Relaxed surfaces of CsSb2Os16Si14 (I4/mmm)

Miller indices refer to the conventional cell with roughly a = 4.1 Å, c = 58.0 Å. A slab's termination, or an adsorbate's site, needn't be the most stable one. Unless it was free, the lattice is the bulk crystal's, which may come from another functional.

A (001) slab (2 Cs, 32 Os, 4 Sb and 28 Si atoms), relaxed in r2SCAN:
66
Lattice="5.8645 0 0 0 5.8645 0 0 0 45.3631" pbc="T T F"
Cs 0 0 8.553
Sb 2.932 0 10.703
Sb 0 2.932 10.703
Os 1.464 1.464 12.485
Os 4.4 1.464 12.485
Os 1.464 4.401 12.485
Os 4.4 4.401 12.485
Si 0 0 13.7
Si 2.932 2.932 13.692
Si 2.932 0 13.842
Si 0 2.932 13.842
Os 1.466 1.466 15.373
Os 4.398 1.466 15.373
Os 1.466 4.398 15.373
Os 4.398 4.398 15.373
Si 0 0 16.766
Si 2.932 0 16.782
Si 0 2.932 16.782
Si 2.932 2.932 16.765
Os 1.466 1.466 18.289
Os 4.398 1.466 18.289
Os 1.466 4.398 18.289
Os 4.398 4.398 18.289
Si 0 0 19.728
Si 2.932 0 19.731
Si 0 2.932 19.731
Si 2.932 2.932 19.728
Os 1.466 1.466 21.216
Os 4.398 1.466 21.216
Os 1.466 4.398 21.216
Os 4.398 4.398 21.216
Si 0 0 22.68
Si 2.932 0 22.682
Si 0 2.932 22.683
Si 2.932 2.932 22.681
Os 1.466 1.466 24.147
Os 4.398 1.466 24.147
Os 1.466 4.398 24.147
Os 4.398 4.398 24.147
Si 0 0 25.632
Si 2.932 0 25.635
Si 0 2.932 25.635
Si 2.932 2.932 25.632
Os 1.466 1.466 27.074
Os 4.398 1.466 27.074
Os 1.466 4.398 27.074
Os 4.398 4.398 27.074
Si 0 0 28.581
Si 2.932 0 28.598
Si 0 2.932 28.598
Si 2.932 2.932 28.581
Os 1.466 1.466 29.99
Os 4.398 1.466 29.99
Os 1.466 4.399 29.99
Os 4.398 4.399 29.99
Si 0 0 31.521
Si 2.932 2.932 31.521
Si 2.932 0 31.671
Si 0 2.932 31.663
Os 1.464 1.468 32.878
Os 4.4 1.468 32.878
Os 1.464 4.396 32.878
Os 4.4 4.396 32.878
Sb 0 0 34.66
Sb 2.932 2.932 34.66
Cs 0 2.932 36.81

A (103) slab (3 Cs, 48 Os, 6 Sb and 42 Si atoms), relaxed in r2SCAN:
99
Lattice="4.1468 0 0 -2.0734 29.643 0 0 0 30.7944" pbc="T T F"
Os 2.073 4.61 8.197
Si 0 5.845 8.304
Os 2.073 7.311 8.799
Si 0 8.711 8.981
Os 2.073 10.097 9.443
Sb 2.073 2.28 9.581
Si 0 11.52 9.582
Os 0 4.005 9.994
Os 2.073 12.878 10.092
Si 0 14.297 10.249
Si 2.073 5.371 10.412
Os 0 6.762 10.756
Os 2.073 15.682 10.756
Si 2.073 8.2 11.029
Si 0 17.14 10.952
Cs 2.073 29.032 11.079
Os 0 9.563 11.412
Os 2.073 18.511 11.444
Si 0 19.961 11.639
Si 2.073 11.014 11.674
Os 2.073 3.486 12.057
Os 0 12.378 12.073
Os 2.073 21.286 12.119
Si 0 22.677 12.171
Si 0 4.677 12.322
Si 2.073 13.821 12.326
Os 2.073 6.302 12.722
Os 0 15.196 12.732
Os 2.073 23.933 12.66
Sb 0 25.646 12.751
Si 2.073 16.631 12.992
Si 0 7.658 13.054
Os 2.073 9.108 13.392
Os 0 18.006 13.405
Sb 2.073 1.268 13.75
Si 0 10.506 13.726
Si 2.073 19.452 13.709
Os 0 3.004 14.07
Os 2.073 11.924 14.057
Os 0 20.795 14.105
Si 2.073 4.33 14.402
Si 0 13.323 14.384
Si 2.073 22.366 14.444
Os 0 23.6 14.634
Os 0 5.789 14.714
Os 2.073 14.74 14.719
Si 0 16.14 15.049
Si 2.073 7.192 15.061
Os 0 8.607 15.402
Os 2.073 17.556 15.392
Cs 2.073 27.903 15.397
Si 2.073 10.022 15.746
Si 0 18.97 15.734
Os 0 11.423 16.076
Os 2.073 20.374 16.081
Os 2.073 2.563 16.161
Si 0 3.797 16.351
Si 2.073 12.839 16.411
Si 0 21.832 16.393
Os 2.073 5.367 16.69
Os 0 14.239 16.737
Os 2.073 23.158 16.724
Sb 0 24.894 17.045
Si 0 6.711 17.086
Si 2.073 15.657 17.068
Os 2.073 8.156 17.389
Os 0 17.054 17.403
Si 2.073 18.504 17.74
Si 0 9.531 17.802
Sb 2.073 0.516 18.044
Os 0 2.229 18.134
Os 2.073 10.966 18.063
Os 0 19.86 18.073
Si 0 12.341 18.469
Si 2.073 21.485 18.473
Si 2.073 3.485 18.624
Os 0 4.876 18.675
Os 2.073 13.784 18.722
Os 0 22.677 18.738
Si 0 15.149 19.12
Si 2.073 6.202 19.155
Os 0 7.651 19.351
Os 2.073 16.6 19.382
Cs 2.073 26.773 19.716
Si 2.073 9.022 19.842
Si 0 17.962 19.766
Os 0 10.481 20.039
Os 2.073 19.4 20.038
Si 0 20.792 20.382
Si 2.073 11.866 20.546
Os 0 13.285 20.702
Os 2.073 22.157 20.801
Si 2.073 14.642 21.212
Sb 0 23.882 21.213
Os 0 16.066 21.352
Si 2.073 17.451 21.813
Os 0 18.852 21.995
Si 2.073 20.317 22.491
Os 0 21.552 22.598

A (101) slab (3 Cs, 48 Os, 6 Sb and 42 Si atoms), relaxed in r2SCAN:
99
Lattice="4.1468 0 0 -2.0734 29.0571 0 0 0 28.4292" pbc="T T F"
Sb 2.073 2.773 8.003
Si 2.073 5.75 8.332
Os 0 4.41 8.447
Si 2.073 8.489 8.611
Os 0 7.091 8.681
Si 2.073 11.374 8.779
Os 0 9.928 8.852
Si 2.073 14.301 8.939
Os 0 12.828 9.019
Si 2.073 17.15 9.107
Os 0 15.704 9.2
Si 2.073 20.012 9.349
Os 0 18.552 9.389
Si 2.073 22.958 9.548
Os 0 21.405 9.587
Cs 0 0.038 9.739
Os 0 24.184 9.815
Os 2.073 4.13 10.424
Si 0 5.37 10.605
Os 2.073 6.958 10.729
Si 0 8.359 10.744
Os 2.073 9.827 10.875
Si 0 11.263 10.883
Os 2.073 12.709 11.051
Si 0 14.144 11.061
Os 2.073 15.597 11.239
Si 0 17.02 11.256
Os 2.073 18.487 11.429
Si 0 19.901 11.458
Os 2.073 21.365 11.625
Si 0 22.786 11.696
Os 2.073 24.229 11.694
Sb 0 26.012 11.828
Sb 2.073 2.167 12.337
Os 0 3.924 12.532
Si 2.073 5.287 12.632
Os 0 6.775 12.74
Si 2.073 8.214 12.822
Os 0 9.668 12.907
Si 2.073 11.119 12.993
Os 0 12.556 13.085
Si 2.073 14.008 13.175
Os 0 15.443 13.269
Si 2.073 16.895 13.366
Os 0 18.332 13.453
Si 2.073 19.817 13.552
Os 0 21.214 13.635
Si 2.073 22.89 13.721
Os 0 24.108 13.817
Cs 2.073 28.465 14.215
Os 2.073 3.765 14.612
Si 0 4.984 14.708
Os 2.073 6.66 14.795
Si 0 8.057 14.877
Os 2.073 9.542 14.976
Si 0 10.979 15.063
Os 2.073 12.43 15.161
Si 0 13.866 15.254
Os 2.073 15.317 15.344
Si 0 16.754 15.437
Os 2.073 18.206 15.522
Si 0 19.659 15.607
Os 2.073 21.099 15.689
Si 0 22.586 15.797
Os 2.073 23.95 15.897
Sb 0 25.707 16.092
Sb 2.073 1.861 16.601
Os 0 3.645 16.735
Si 2.073 5.088 16.733
Os 0 6.509 16.804
Si 2.073 7.972 16.971
Os 0 9.387 17
Si 2.073 10.854 17.173
Os 0 12.276 17.19
Si 2.073 13.729 17.368
Os 0 15.165 17.378
Si 2.073 16.61 17.546
Os 0 18.047 17.554
Si 2.073 19.515 17.685
Os 0 20.916 17.7
Si 2.073 22.504 17.824
Os 0 23.743 18.005
Os 2.073 3.69 18.614
Cs 2.073 27.836 18.69
Os 2.073 6.469 18.842
Si 0 4.916 18.881
Os 2.073 9.321 19.04
Si 0 7.862 19.08
Os 2.073 12.169 19.229
Si 0 10.724 19.323
Os 2.073 15.046 19.41
Si 0 13.573 19.491
Si 0 16.5 19.65
Os 2.073 17.946 19.578
Os 2.073 20.782 19.748
Si 0 19.385 19.818
Os 2.073 23.464 19.982
Si 0 22.123 20.098
Sb 0 25.1 20.426

A (100) slab (5 Cs, 80 Os, 10 Sb and 70 Si atoms), relaxed in r2SCAN with the first 33 atoms held:
165
Lattice="4.1468 0 0 0 57.9661 0 0 0 24.6736" pbc="T T F"
Cs 0 0 12.337
Os 2.073 4.298 12.337
Si 0 5.519 12.337
Os 2.073 7.185 12.337
Si 0 8.574 12.337
Os 2.073 10.101 12.337
Si 0 11.537 12.337
Os 2.073 13.026 12.337
Si 0 14.491 12.337
Os 2.073 15.957 12.337
Si 0 17.444 12.337
Os 2.073 18.882 12.337
Si 0 20.393 12.337
Os 2.073 21.798 12.337
Si 0 23.322 12.337
Os 2.073 24.686 12.337
Sb 0 26.464 12.337
Sb 0 31.502 12.337
Os 2.073 33.281 12.337
Si 0 34.644 12.337
Os 2.073 36.168 12.337
Si 0 37.573 12.337
Os 2.073 39.085 12.337
Si 0 40.523 12.337
Os 2.073 42.009 12.337
Si 0 43.475 12.337
Os 2.073 44.94 12.337
Si 0 46.429 12.337
Os 2.073 47.865 12.337
Si 0 49.392 12.337
Os 2.073 50.781 12.337
Si 0 52.447 12.337
Os 2.073 53.669 12.337
Sb 0 26.085 7.91
Sb 0 31.881 7.91
Si 0 23.097 8.049
Si 0 34.869 8.049
Cs 0 0 8.08
Si 0 8.715 8.143
Si 0 11.607 8.096
Si 0 14.475 8.123
Si 0 17.413 8.135
Si 0 20.322 8.138
Si 0 37.644 8.138
Si 0 40.553 8.135
Si 0 43.491 8.123
Si 0 46.36 8.096
Si 0 49.251 8.143
Si 0 5.741 8.152
Os 2.073 24.422 8.23
Os 2.073 33.544 8.23
Si 0 52.225 8.152
Os 2.073 4.516 8.316
Os 2.073 7.308 8.274
Os 2.073 10.184 8.266
Os 2.073 13.048 8.266
Os 2.073 15.946 8.265
Os 2.073 18.861 8.272
Os 2.073 21.724 8.276
Os 2.073 36.242 8.276
Os 2.073 39.105 8.272
Os 2.073 42.02 8.265
Os 2.073 44.919 8.266
Os 2.073 47.782 8.266
Os 2.073 50.659 8.274
Os 2.073 53.45 8.316
Cs 2.073 28.983 9.745
Sb 2.073 2.57 10.208
Os 0 4.34 10.232
Si 2.073 8.693 10.237
Si 2.073 11.594 10.237
Si 2.073 14.495 10.23
Si 2.073 17.397 10.229
Os 0 24.615 10.241
Os 0 33.351 10.241
Si 2.073 40.569 10.229
Si 2.073 43.471 10.23
Si 2.073 46.372 10.237
Si 2.073 49.273 10.237
Os 0 53.626 10.232
Sb 2.073 55.397 10.208
Si 2.073 5.785 10.289
Os 0 7.213 10.306
Os 0 10.106 10.303
Os 0 13.025 10.302
Os 0 15.944 10.297
Os 0 18.855 10.297
Si 2.073 20.32 10.25
Os 0 21.751 10.32
Si 2.073 23.353 10.325
Si 2.073 34.614 10.325
Os 0 36.215 10.32
Si 2.073 37.646 10.25
Os 0 39.111 10.297
Os 0 42.022 10.297
Os 0 44.942 10.302
Os 0 47.86 10.303
Os 0 50.753 10.306
Si 2.073 52.181 10.289
Si 2.073 23.353 14.348
Si 2.073 34.614 14.348
Os 0 4.34 14.442
Si 2.073 5.785 14.385
Os 0 7.213 14.368
Si 2.073 8.693 14.437
Os 0 10.106 14.371
Si 2.073 11.594 14.437
Os 0 13.025 14.372
Si 2.073 14.495 14.444
Os 0 15.944 14.377
Si 2.073 17.397 14.445
Os 0 18.855 14.377
Si 2.073 20.32 14.423
Os 0 21.751 14.353
Os 0 24.615 14.433
Os 0 33.351 14.433
Os 0 36.215 14.353
Si 2.073 37.646 14.423
Os 0 39.111 14.377
Si 2.073 40.569 14.445
Os 0 42.022 14.377
Si 2.073 43.471 14.444
Os 0 44.942 14.372
Si 2.073 46.372 14.437
Os 0 47.86 14.371
Si 2.073 49.273 14.437
Os 0 50.753 14.368
Si 2.073 52.181 14.385
Os 0 53.626 14.442
Sb 2.073 2.57 14.466
Sb 2.073 55.397 14.466
Cs 2.073 28.983 14.929
Os 2.073 4.516 16.358
Os 2.073 7.308 16.399
Os 2.073 10.184 16.408
Os 2.073 13.048 16.408
Os 2.073 15.946 16.408
Os 2.073 18.861 16.402
Os 2.073 21.724 16.398
Os 2.073 24.422 16.443
Os 2.073 33.544 16.443
Os 2.073 36.242 16.398
Os 2.073 39.105 16.402
Os 2.073 42.02 16.408
Os 2.073 44.919 16.408
Os 2.073 47.782 16.408
Os 2.073 50.659 16.399
Os 2.073 53.45 16.358
Si 0 5.741 16.521
Si 0 8.715 16.53
Si 0 17.413 16.539
Si 0 20.322 16.536
Si 0 37.644 16.536
Si 0 40.553 16.539
Si 0 49.251 16.53
Si 0 52.225 16.521
Cs 0 0 16.593
Si 0 11.607 16.577
Si 0 14.475 16.551
Si 0 23.097 16.625
Si 0 34.869 16.625
Si 0 43.491 16.551
Si 0 46.36 16.577
Sb 0 26.085 16.763
Sb 0 31.881 16.763

A (105) slab (3 Cs, 48 Os, 6 Sb and 42 Si atoms), relaxed in r2SCAN with the first 66 atoms held:
99
Lattice="4.1468 0 0 -2.0734 30.7814 0 0 0 33.008" pbc="T T F"
Si 0 3.8 12.506
Si 2.073 10.167 12.581
Si 0 16.425 12.618
Os 2.073 5.369 13.067
Os 0 11.567 13.082
Os 2.073 17.778 13.102
Sb 2.073 0.277 13.448
Si 0 6.676 13.535
Si 2.073 12.947 13.576
Si 0 19.202 13.611
Os 0 1.952 14.047
Os 2.073 8.115 14.049
Os 0 14.326 14.069
Os 2.073 20.524 14.084
Si 2.073 3.235 14.506
Si 0 9.466 14.533
Si 2.073 15.728 14.571
Si 0 21.96 14.597
Cs 2.073 27.988 14.552
Os 0 4.67 15.019
Os 2.073 10.869 15.034
Os 0 17.08 15.054
Os 2.073 23.243 15.057
Si 2.073 5.993 15.492
Si 0 12.247 15.528
Si 2.073 18.518 15.569
Sb 0 24.918 15.656
Os 2.073 1.253 15.999
Os 0 7.416 16.002
Os 2.073 13.628 16.021
Os 0 19.826 16.036
Si 0 2.403 16.41
Si 2.073 8.77 16.486
Si 0 15.028 16.522
Si 2.073 21.395 16.597
Os 2.073 3.972 16.972
Os 0 10.17 16.987
Os 2.073 16.382 17.006
Os 0 22.545 17.009
Si 0 5.28 17.439
Sb 0 29.662 17.352
Si 2.073 11.551 17.48
Si 0 17.805 17.515
Os 0 0.555 17.951
Os 2.073 6.718 17.954
Os 0 12.93 17.974
Os 2.073 19.128 17.989
Si 2.073 1.838 18.41
Si 0 8.07 18.437
Si 2.073 14.332 18.475
Si 0 20.563 18.502
Cs 2.073 26.591 18.456
Os 0 3.274 18.924
Os 2.073 9.472 18.939
Os 0 15.684 18.959
Os 2.073 21.847 18.961
Si 2.073 4.596 19.397
Si 0 10.851 19.432
Si 2.073 17.122 19.473
Sb 0 23.521 19.56
Os 0 6.02 19.906
Os 2.073 12.231 19.926
Os 0 18.429 19.941
Si 2.073 7.374 20.39
Si 0 13.631 20.427
Si 2.073 19.998 20.502
Os 2.073 4.245 8.379
Si 0 5.461 8.616
Os 2.073 6.849 9.284
Sb 2.073 1.771 9.508
Si 0 8.228 9.63
Os 0 3.449 10.101
Os 2.073 9.553 10.252
Si 0 10.958 10.56
Si 2.073 4.741 10.669
Os 0 6.099 11.169
Os 2.073 12.26 11.217
Si 0 13.67 11.55
Si 2.073 7.477 11.602
Os 2.073 2.672 12.08
Os 0 8.803 12.146
Os 2.073 14.998 12.206
Os 0 8.795 20.801
Os 2.073 14.986 20.86
Os 0 21.127 20.962
Si 0 16.31 21.399
Si 2.073 10.119 21.458
Os 0 11.523 21.787
Os 2.073 17.677 21.845
Si 2.073 12.819 22.446
Si 0 19.038 22.355
Cs 2.073 24.605 22.473
Os 0 14.219 22.753
Os 2.073 20.326 22.908
Si 2.073 15.541 23.378
Sb 0 21.926 23.63
Os 0 16.902 23.719
Si 2.073 18.294 24.39
Os 0 19.463 24.669

A (112) slab (4 Cs, 64 Os, 8 Sb and 56 Si atoms), relaxed in r2SCAN with the first 60 atoms held:
132
Lattice="5.8645 0 0 0 29.131 0 0 0 29.8414" pbc="T T F"
Os 1.466 3.538 12.429
Os 4.398 3.538 12.429
Si 0 19.699 12.59
Si 2.932 19.715 12.592
Os 1.466 6.411 12.719
Os 4.398 6.411 12.719
Si 0 22.614 12.885
Si 2.932 22.755 12.899
Os 1.466 9.312 13.013
Os 4.398 9.312 13.013
Sb 0 25.739 13.201
Os 1.466 12.222 13.307
Os 4.398 12.222 13.307
Cs 2.932 28.246 13.455
Os 1.466 15.138 13.602
Os 4.398 15.138 13.602
Sb 0 1.621 13.708
Os 1.466 18.048 13.897
Os 4.398 18.048 13.897
Si 2.932 4.605 14.01
Si 0 4.746 14.025
Os 1.466 20.949 14.19
Os 4.398 20.949 14.19
Si 2.932 7.645 14.318
Si 0 7.661 14.32
Os 1.466 23.822 14.481
Os 4.398 23.822 14.481
Si 0 10.595 14.616
Si 2.932 10.593 14.616
Si 0 13.533 14.914
Si 2.932 13.532 14.913
Si 0 16.472 15.211
Si 2.932 16.47 15.211
Os 1.466 3.243 15.346
Os 4.398 3.243 15.346
Si 0 19.42 15.509
Si 2.932 19.404 15.508
Os 1.466 6.116 15.637
Os 4.398 6.116 15.637
Si 2.932 22.318 15.802
Si 0 22.459 15.817
Os 1.466 9.017 15.93
Os 4.398 9.017 15.93
Sb 2.932 25.444 16.119
Os 1.466 11.927 16.225
Os 4.398 11.927 16.225
Cs 0 27.95 16.372
Os 1.466 14.843 16.52
Os 4.398 14.843 16.52
Sb 2.932 1.326 16.626
Os 1.466 17.753 16.814
Os 4.398 17.753 16.814
Si 0 4.31 16.928
Si 2.932 4.451 16.942
Os 1.466 20.654 17.108
Os 4.398 20.654 17.108
Si 0 7.35 17.235
Si 2.932 7.366 17.237
Os 1.466 23.527 17.398
Os 4.398 23.527 17.398
Si 0 8.285 8.417
Si 0 5.06 8.57
Si 2.932 8.243 8.726
Si 0 11.26 9.015
Si 0 14.147 9.343
Si 2.932 17.029 9.617
Os 1.688 3.82 9.679
Os 4.177 3.82 9.679
Os 1.43 6.682 9.811
Os 4.435 6.682 9.811
Cs 0 28.398 9.778
Si 2.932 20.09 9.982
Sb 2.932 25.394 10.019
Os 1.455 9.6 10.101
Os 4.41 9.6 10.101
Os 1.48 12.518 10.466
Os 4.384 12.518 10.466
Os 1.46 15.476 10.735
Os 4.404 15.476 10.735
Sb 2.932 1.72 10.956
Si 0 4.931 11.141
Si 2.932 5.209 11.126
Os 1.469 18.416 11.061
Os 4.395 18.416 11.061
Si 0 8.002 11.312
Si 2.932 7.989 11.399
Os 1.463 21.343 11.417
Os 4.402 21.343 11.417
Os 1.282 24.066 11.487
Os 4.582 24.066 11.487
Si 2.932 10.897 11.624
Si 0 10.97 11.688
Si 2.932 13.943 11.889
Si 0 13.794 11.974
Si 0 16.742 12.172
Si 2.932 16.837 12.267
Si 0 10.24 17.64
Si 2.932 10.302 17.589
Si 2.932 13.157 17.858
Si 0 13.262 17.946
Si 0 16.201 18.148
Os 1.426 2.881 18.218
Os 4.438 2.881 18.218
Si 2.932 16.063 18.228
Os 1.44 5.755 18.394
Os 4.424 5.755 18.394
Si 0 19.03 18.435
Si 2.932 19.115 18.492
Os 1.466 8.646 18.716
Os 4.398 8.646 18.716
Si 2.932 22.093 18.662
Si 0 21.98 18.774
Os 1.461 11.602 19.092
Os 4.404 11.602 19.092
Sb 0 25.203 19.071
Os 1.461 14.54 19.391
Os 4.403 14.54 19.391
Sb 0 1.201 19.538
Si 2.932 4.16 19.552
Os 1.483 17.485 19.66
Os 4.381 17.485 19.66
Os 1.452 20.383 20.026
Os 4.412 20.383 20.026
Cs 2.932 27.674 20.069
Si 2.932 9.921 20.162
Os 1.543 23.287 20.221
Os 4.321 23.287 20.221
Si 2.932 12.988 20.515
Si 0 15.867 20.787
Si 0 18.726 21.128
Si 0 21.954 21.387
Si 2.932 21.69 21.48
